Relaxed surfaces of ThMn2GeGa (I4mm)

Miller indices refer to the conventional cell with roughly a = 4.2 Å, c = 10.8 Å. A slab's termination, or an adsorbate's site, needn't be the most stable one. Unless it was free, the lattice is the bulk crystal's, which may come from another functional.

A (103) slab (16 Ga, 16 Ge, 32 Mn and 16 Th atoms), relaxed in r2SCAN with the first 40 atoms held:
80
Lattice="4.1754 0 0 0 33.236 0 0 0 25.2736" pbc="T T F"
Mn 0 6.992 10.604
Mn 2.088 15.257 10.554
Mn 0 23.61 10.604
Mn 2.088 31.875 10.554
Ge 0 4.436 10.848
Ge 2.088 12.739 10.842
Ge 0 21.054 10.848
Ge 2.088 29.357 10.842
Th 2.088 2.021 11.256
Th 0 10.333 11.259
Th 2.088 18.639 11.256
Th 0 26.951 11.259
Ga 2.088 7.932 11.683
Ga 0 16.226 11.665
Ga 2.088 24.55 11.683
Ga 0 32.844 11.665
Mn 0 13.684 11.926
Mn 0 30.302 11.926
Mn 2.088 5.419 11.976
Mn 2.088 22.037 11.976
Mn 0 3.845 13.348
Mn 2.088 12.11 13.298
Mn 0 20.463 13.348
Mn 2.088 28.728 13.298
Ge 0 1.288 13.592
Ge 2.088 9.592 13.586
Ge 0 17.906 13.592
Ge 2.088 26.21 13.586
Th 0 7.185 14.003
Th 2.088 15.492 13.999
Th 0 23.803 14.003
Th 2.088 32.11 13.999
Ga 2.088 4.785 14.426
Ga 0 13.079 14.409
Ga 2.088 21.403 14.426
Ga 0 29.697 14.409
Mn 2.088 2.271 14.72
Mn 0 10.536 14.669
Mn 2.088 18.889 14.72
Mn 0 27.154 14.669
Mn 2.088 1.603 8.005
Mn 0 9.943 8.012
Ge 2.088 15.681 8.013
Mn 2.088 18.221 8.005
Mn 0 26.561 8.012
Ge 2.088 32.299 8.013
Ge 0 7.404 8.067
Ge 0 24.022 8.067
Ga 0 2.868 8.748
Th 2.088 5.241 8.702
Th 0 13.542 8.652
Ga 0 19.486 8.748
Th 2.088 21.859 8.702
Th 0 30.16 8.652
Ga 2.088 11.187 8.756
Ga 2.088 27.805 8.756
Mn 0 0.19 9.117
Mn 0 16.808 9.117
Mn 2.088 8.553 9.154
Mn 2.088 25.171 9.154
Mn 2.088 8.962 16.127
Mn 2.088 25.58 16.127
Mn 0 0.712 16.167
Mn 0 17.33 16.167
Ge 2.088 6.342 16.507
Ge 0 14.669 16.463
Ge 2.088 22.96 16.507
Ge 0 31.287 16.463
Th 0 4.018 16.624
Th 2.088 12.324 16.581
Th 0 20.636 16.624
Th 2.088 28.942 16.581
Mn 0 7.594 17.22
Ga 0 10.134 17.249
Mn 0 24.212 17.22
Ga 0 26.752 17.249
Ga 2.088 1.834 17.291
Mn 2.088 15.902 17.262
Ga 2.088 18.452 17.291
Mn 2.088 32.52 17.262

A (001) slab (4 Ga, 4 Ge, 8 Mn and 4 Th atoms), relaxed in r2SCAN with the first 10 atoms held:
20
Lattice="4.1754 0 0 0 4.1754 0 0 0 36.1835" pbc="T T F"
Th 0 0 13.274
Ge 2.088 2.088 14.542
Mn 2.088 0 15.979
Mn 0 2.088 15.979
Ga 0 0 17.453
Th 2.088 2.088 18.73
Ge 0 0 20.01
Mn 2.088 0 21.506
Mn 0 2.088 21.506
Ga 2.088 2.088 22.937
Th 2.088 2.088 8.197
Ge 0 0 8.961
Mn 2.088 0 10.586
Mn 0 2.088 10.587
Ga 2.088 2.088 11.999
Th 0 0 24.179
Ge 2.088 2.088 25.462
Mn 2.088 0 26.884
Mn 0 2.088 26.885
Ga 0 0 28.419

A (104) slab (20 Ga, 20 Ge, 40 Mn and 20 Th atoms, net moment 0.4 μB), relaxed in r2SCAN with the first 50 atoms held:
100
Lattice="4.1754 0 0 0 39.9098 0 0 0 29.4749" pbc="T T F"
Mn 0 3.235 12.434
Ge 0 10.683 12.38
Mn 0 23.19 12.434
Ge 0 30.638 12.38
Ga 0 5.789 12.525
Th 2.088 8.236 12.451
Mn 0 13.249 12.489
Ga 0 25.744 12.525
Th 2.088 28.19 12.451
Mn 0 33.204 12.489
Ge 2.088 18.909 13.515
Ge 2.088 38.864 13.515
Mn 2.088 1.488 13.576
Mn 2.088 11.502 13.632
Th 0 16.468 13.597
Mn 2.088 21.443 13.576
Mn 2.088 31.457 13.632
Th 0 36.423 13.597
Ga 2.088 14.032 13.687
Ga 2.088 33.987 13.687
Th 2.088 4.741 14.736
Ge 0 7.189 14.665
Mn 0 19.695 14.719
Th 2.088 24.696 14.736
Ge 0 27.144 14.665
Mn 0 39.65 14.719
Ga 0 2.295 14.81
Mn 0 9.755 14.774
Ga 0 22.25 14.81
Mn 0 29.709 14.774
Ge 2.088 15.414 15.8
Ge 2.088 35.369 15.8
Mn 2.088 8.007 15.917
Th 0 12.973 15.882
Mn 2.088 17.948 15.861
Mn 2.088 27.962 15.917
Th 0 32.928 15.882
Mn 2.088 37.903 15.861
Ga 2.088 10.537 15.972
Ga 2.088 30.492 15.972
Ge 0 3.694 16.95
Ge 0 23.649 16.95
Th 2.088 1.246 17.021
Mn 0 16.201 17.004
Th 2.088 21.201 17.021
Mn 0 36.156 17.004
Mn 0 6.26 17.059
Ga 0 18.755 17.095
Mn 0 26.215 17.059
Ga 0 38.71 17.095
Ge 0 37.519 7.805
Mn 0 0.139 8.034
Th 2.088 35.432 8.269
Ge 2.088 5.786 8.836
Ga 2.088 1.245 8.938
Mn 2.088 38.535 8.995
Th 0 3.578 9.169
Mn 2.088 8.301 9.176
Ge 0 14.017 10.036
Ge 0 34.042 10
Mn 0 6.742 10.088
Ga 0 9.435 10.084
Mn 0 16.544 10.32
Mn 0 36.656 10.279
Th 2.088 11.785 10.364
Th 2.088 31.89 10.509
Ge 2.088 22.239 11.144
Ge 2.088 2.452 11.205
Ga 2.088 17.674 11.23
Th 0 0.016 11.31
Mn 2.088 5.02 11.298
Mn 2.088 15.006 11.268
Th 0 20.022 11.441
Mn 2.088 24.758 11.45
Mn 2.088 34.963 11.38
Ga 2.088 37.503 11.366
Mn 2.088 24.676 18.003
Th 0 29.439 18.045
Th 0 9.436 18.139
Ge 2.088 11.883 18.092
Mn 2.088 4.444 18.233
Mn 2.088 14.439 18.15
Ge 2.088 31.759 18.242
Mn 2.088 34.414 18.238
Ga 2.088 7.031 18.274
Ga 2.088 27.185 18.398
Mn 0 12.771 19.133
Mn 0 32.907 19.118
Th 2.088 37.668 19.152
Ge 0 0.096 19.342
Mn 0 2.768 19.43
Ga 0 15.317 19.47
Ga 0 35.423 19.524
Mn 2.088 1.202 20.306
Th 0 5.966 20.347
Mn 2.088 10.866 20.407
Ge 2.088 8.267 20.567
Ga 2.088 3.716 20.734
Mn 0 9.472 21.35
Ga 0 12.04 21.513

A (112) slab (20 Ga, 20 Ge, 40 Mn and 20 Th atoms), relaxed in r2SCAN with the first 28 atoms held:
100
Lattice="5.9049 0 0 0 24.8289 0 0 0 27.2245" pbc="T T F"
Ge 2.952 4.533 11.623
Ge 2.952 10.733 11.619
Ge 2.952 16.948 11.623
Ge 2.952 23.148 11.619
Ga 0 0.88 13.004
Ga 0 7.107 13.015
Ga 0 13.294 13.004
Ga 0 19.522 13.015
Th 2.952 2.003 13.612
Mn 1.476 5.147 13.633
Mn 4.429 5.147 13.633
Th 2.952 8.214 13.614
Mn 1.476 11.295 13.602
Mn 4.429 11.295 13.602
Th 2.952 14.417 13.612
Mn 1.476 17.561 13.633
Mn 4.429 17.561 13.633
Th 2.952 20.628 13.614
Mn 1.476 23.71 13.602
Mn 4.429 23.71 13.602
Ge 0 3.129 14.22
Ge 0 9.329 14.216
Ge 0 15.543 14.22
Ge 0 21.743 14.216
Ga 2.952 5.703 15.612
Ga 2.952 11.89 15.601
Ga 2.952 18.118 15.612
Ga 2.952 24.304 15.601
Ga 0 3.584 7.834
Ga 0 9.81 7.754
Ga 0 15.999 7.834
Ga 0 22.224 7.754
Mn 1.549 1.661 8.389
Mn 4.356 1.661 8.389
Mn 1.517 7.904 8.43
Mn 4.388 7.904 8.43
Mn 1.549 14.076 8.389
Mn 4.356 14.076 8.389
Mn 1.517 20.319 8.43
Mn 4.388 20.319 8.43
Th 2.952 10.9 8.477
Th 2.952 23.315 8.477
Th 2.952 4.691 8.568
Th 2.952 17.105 8.568
Ge 0 12.078 8.817
Ge 0 24.492 8.817
Ge 0 5.855 8.904
Ge 0 18.27 8.904
Ga 2.952 2.259 10.453
Ga 2.952 8.484 10.454
Ga 2.952 14.673 10.453
Ga 2.952 20.898 10.454
Mn 1.436 0.263 10.945
Mn 4.469 0.263 10.945
Mn 1.436 12.678 10.945
Mn 4.469 12.678 10.945
Mn 1.43 6.528 10.992
Mn 4.475 6.528 10.992
Mn 1.43 18.943 10.992
Mn 4.475 18.943 10.992
Th 0 3.417 11.092
Th 0 9.633 11.051
Th 0 15.832 11.092
Th 0 22.047 11.051
Th 0 0.623 16.157
Th 0 6.809 16.201
Th 0 13.037 16.157
Th 0 19.224 16.201
Mn 1.434 3.772 16.291
Mn 4.471 3.772 16.291
Mn 1.425 9.923 16.254
Mn 4.48 9.923 16.254
Mn 1.434 16.186 16.291
Mn 4.471 16.186 16.291
Mn 1.425 22.338 16.254
Mn 4.48 22.338 16.254
Ge 2.952 1.755 16.746
Ge 2.952 14.169 16.746
Ge 2.952 7.95 16.768
Ge 2.952 20.364 16.768
Ga 0 4.373 18.418
Ga 0 10.571 18.368
Ga 0 16.787 18.418
Ga 0 22.986 18.368
Th 2.952 11.756 18.679
Th 2.952 24.171 18.679
Mn 1.548 2.373 18.83
Mn 4.357 2.373 18.83
Th 2.952 5.539 18.776
Mn 1.515 8.528 18.792
Mn 4.39 8.528 18.792
Mn 1.548 14.788 18.83
Mn 4.357 14.788 18.83
Th 2.952 17.953 18.776
Mn 1.515 20.942 18.792
Mn 4.39 20.942 18.792
Ge 0 0.449 19.335
Ge 0 12.863 19.335
Ge 0 6.626 19.449
Ge 0 19.04 19.449
